Relaxed structures from a DFT study of AlN (P63mc); wurtzite structure, under a constant hydrostatic pressure of 4 GPa, in tension along [2-1-10]

They can include metastable forms, forms that only their symmetry keeps from distorting, and reference structures, such as a clean host or a free molecule. Many lattices were held, and may come from another functional.

The crystal (AlN), relaxed in r2SCAN with its tensile strain held at 1% and its other strains free, under a hydrostatic pressure of 4 GPa:
{"group": "Cmc2_1", "cell": {"a": 3.118, "b": 5.331, "c": 4.931}, "sites": [["Al", "4a", 0, 0.3329, 0.997], ["N", "4a", 0, 0.3321, 0.38]]}

The crystal (AlN), relaxed in r2SCAN with its tensile strain held at 2.5% and its other strains free, under a hydrostatic pressure of 4 GPa:
{"group": "Cmc2_1", "cell": {"a": 3.164, "b": 5.305, "c": 4.914}, "sites": [["Al", "4a", 0, 0.3324, 0.5038], ["N", "4a", 0, 0.3301, 0.1192]]}

The crystal (AlN), relaxed in r2SCAN with its tensile strain held at 5% and its other strains free, under a hydrostatic pressure of 4 GPa:
{"group": "Cmc2_1", "cell": {"a": 3.242, "b": 5.261, "c": 4.883}, "sites": [["Al", "4a", 0, 0.3314, 0.5052], ["N", "4a", 0, 0.3267, 0.1178]]}

The crystal (AlN), relaxed in r2SCAN with its tensile strain held at 7.5% and its other strains free, under a hydrostatic pressure of 4 GPa:
{"group": "Cmc2_1", "cell": {"a": 3.319, "b": 5.214, "c": 4.849}, "sites": [["Al", "4a", 0, 0.3305, 0.9934], ["N", "4a", 0, 0.3231, 0.3836]]}

The crystal (AlN), relaxed in r2SCAN with its tensile strain held at 10% and its other strains free, under a hydrostatic pressure of 4 GPa:
{"group": "Cmc2_1", "cell": {"a": 3.396, "b": 5.163, "c": 4.809}, "sites": [["Al", "4a", 0, 0.3294, 0.5083], ["N", "4a", 0, 0.3193, 0.1147]]}

The crystal (AlN), relaxed in r2SCAN with its tensile strain held at 12.5% and its other strains free, under a hydrostatic pressure of 4 GPa:
{"group": "Cmc2_1", "cell": {"a": 3.473, "b": 5.109, "c": 4.761}, "sites": [["Al", "4a", 0, 0.3282, 0.5102], ["N", "4a", 0, 0.3152, 0.1128]]}

The crystal (AlN), relaxed in r2SCAN with its tensile strain held at 16.25% and its other strains free, under a hydrostatic pressure of 4 GPa:
{"group": "Cmc2_1", "cell": {"a": 3.589, "b": 5.021, "c": 4.63}, "sites": [["Al", "4a", 0, 0.325, 0.9838], ["N", "4a", 0, 0.3082, 0.3932]]}

The crystal (AlN), relaxed in r2SCAN with its tensile strain held at 15% and its other strains free, under a hydrostatic pressure of 4 GPa:
{"group": "Cmc2_1", "cell": {"a": 3.55, "b": 5.053, "c": 4.675}, "sites": [["Al", "4a", 0, 0.1738, 0.0141], ["N", "4a", 0, 0.1893, 0.6089]]}

The crystal (AlN), relaxed in PBEsol with its tensile strain held at 1% and its other strains free, under a hydrostatic pressure of 4 GPa:
{"group": "Cmc2_1", "cell": {"a": 3.127, "b": 5.345, "c": 4.937}, "sites": [["Al", "4a", 0, 0.1671, 0.0033], ["N", "4a", 0, 0.168, 0.6197]]}

The crystal (AlN), relaxed in PBEsol with its tensile strain held at 2.5% and its other strains free, under a hydrostatic pressure of 4 GPa:
{"group": "Cmc2_1", "cell": {"a": 3.173, "b": 5.318, "c": 4.918}, "sites": [["Al", "4a", 0, 0.1677, 0.0041], ["N", "4a", 0, 0.1701, 0.6189]]}

The crystal (AlN), relaxed in PBEsol with its tensile strain held at 5% and its other strains free, under a hydrostatic pressure of 4 GPa:
{"group": "Cmc2_1", "cell": {"a": 3.251, "b": 5.272, "c": 4.884}, "sites": [["Al", "4a", 0, 0.1688, 0.4943], ["N", "4a", 0, 0.1736, 0.8827]]}

The crystal (AlN), relaxed in PBEsol with its tensile strain held at 7.5% and its other strains free, under a hydrostatic pressure of 4 GPa:
{"group": "Cmc2_1", "cell": {"a": 3.328, "b": 5.221, "c": 4.847}, "sites": [["Al", "4a", 0, 0.1697, 0.0073], ["N", "4a", 0, 0.1776, 0.6157]]}

The crystal (AlN), relaxed in PBEsol with its tensile strain held at 10% and its other strains free, under a hydrostatic pressure of 4 GPa:
{"group": "Cmc2_1", "cell": {"a": 3.406, "b": 5.167, "c": 4.801}, "sites": [["Al", "4a", 0, 0.1711, 0.0092], ["N", "4a", 0, 0.1816, 0.6138]]}

The crystal (AlN), relaxed in PBEsol with its tensile strain held at 12.5% and its other strains free, under a hydrostatic pressure of 4 GPa:
{"group": "Cmc2_1", "cell": {"a": 3.483, "b": 5.108, "c": 4.747}, "sites": [["Al", "4a", 0, 0.1724, 0.4884], ["N", "4a", 0, 0.1862, 0.8886]]}

The crystal (AlN), relaxed in PBEsol with its tensile strain held at 15% and its other strains free, under a hydrostatic pressure of 4 GPa:
{"group": "Cmc2_1", "cell": {"a": 3.56, "b": 5.047, "c": 4.639}, "sites": [["Al", "4a", 0, 0.1753, 0.0166], ["N", "4a", 0, 0.191, 0.6064]]}

The crystal (AlN), relaxed in PBEsol with its tensile strain held at 14.2% and its other strains free, under a hydrostatic pressure of 4 GPa:
{"group": "Cmc2_1", "cell": {"a": 3.536, "b": 5.071, "c": 4.672}, "sites": [["Al", "4a", 0, 0.1743, 0.0151], ["N", "4a", 0, 0.1892, 0.6079]]}

The crystal (AlN), relaxed in RPBE with its tensile strain held at 1% and its other strains free, under a hydrostatic pressure of 4 GPa:
{"group": "Cmc2_1", "cell": {"a": 3.157, "b": 5.397, "c": 4.995}, "sites": [["Al", "4a", 0, 0.1671, 0.0029], ["N", "4a", 0, 0.1679, 0.6201]]}

The crystal (AlN), relaxed in RPBE with its tensile strain held at 2.5% and its other strains free, under a hydrostatic pressure of 4 GPa:
{"group": "Cmc2_1", "cell": {"a": 3.204, "b": 5.372, "c": 4.978}, "sites": [["Al", "4a", 0, 0.1675, 0.4963], ["N", "4a", 0, 0.1699, 0.8807]]}

The crystal (AlN), relaxed in RPBE with its tensile strain held at 5% and its other strains free, under a hydrostatic pressure of 4 GPa:
{"group": "Cmc2_1", "cell": {"a": 3.282, "b": 5.327, "c": 4.948}, "sites": [["Al", "4a", 0, 0.1684, 0.005], ["N", "4a", 0, 0.1733, 0.618]]}

The crystal (AlN), relaxed in RPBE with its tensile strain held at 7.5% and its other strains free, under a hydrostatic pressure of 4 GPa:
{"group": "Cmc2_1", "cell": {"a": 3.36, "b": 5.28, "c": 4.915}, "sites": [["Al", "4a", 0, 0.1691, 0.0064], ["N", "4a", 0, 0.1771, 0.6166]]}

The crystal (AlN), relaxed in RPBE with its tensile strain held at 10% and its other strains free, under a hydrostatic pressure of 4 GPa:
{"group": "Cmc2_1", "cell": {"a": 3.438, "b": 5.229, "c": 4.876}, "sites": [["Al", "4a", 0, 0.1701, 0.0079], ["N", "4a", 0, 0.1807, 0.6151]]}

The crystal (AlN), relaxed in RPBE with its tensile strain held at 12.5% and its other strains free, under a hydrostatic pressure of 4 GPa:
{"group": "Cmc2_1", "cell": {"a": 3.516, "b": 5.174, "c": 4.832}, "sites": [["Al", "4a", 0, 0.171, 0.0096], ["N", "4a", 0, 0.185, 0.6134]]}

The crystal (AlN), relaxed in RPBE with its tensile strain held at 15% and its other strains free, under a hydrostatic pressure of 4 GPa:
{"group": "Cmc2_1", "cell": {"a": 3.594, "b": 5.114, "c": 4.777}, "sites": [["Al", "4a", 0, 0.1726, 0.0118], ["N", "4a", 0, 0.1891, 0.6112]]}

The crystal (AlN), relaxed in RPBE with its tensile strain held at 17.5% and its other strains free, under a hydrostatic pressure of 4 GPa:
{"group": "Cmc2_1", "cell": {"a": 3.672, "b": 5.047, "c": 4.668}, "sites": [["Al", "4a", 0, 0.1755, 0.0167], ["N", "4a", 0, 0.1944, 0.6063]]}

The crystal (AlN), relaxed in RPBE with its tensile strain held at 16.25% and its other strains free, under a hydrostatic pressure of 4 GPa:
{"group": "Cmc2_1", "cell": {"a": 3.633, "b": 5.083, "c": 4.721}, "sites": [["Al", "4a", 0, 0.1739, 0.4856], ["N", "4a", 0, 0.1917, 0.8914]]}
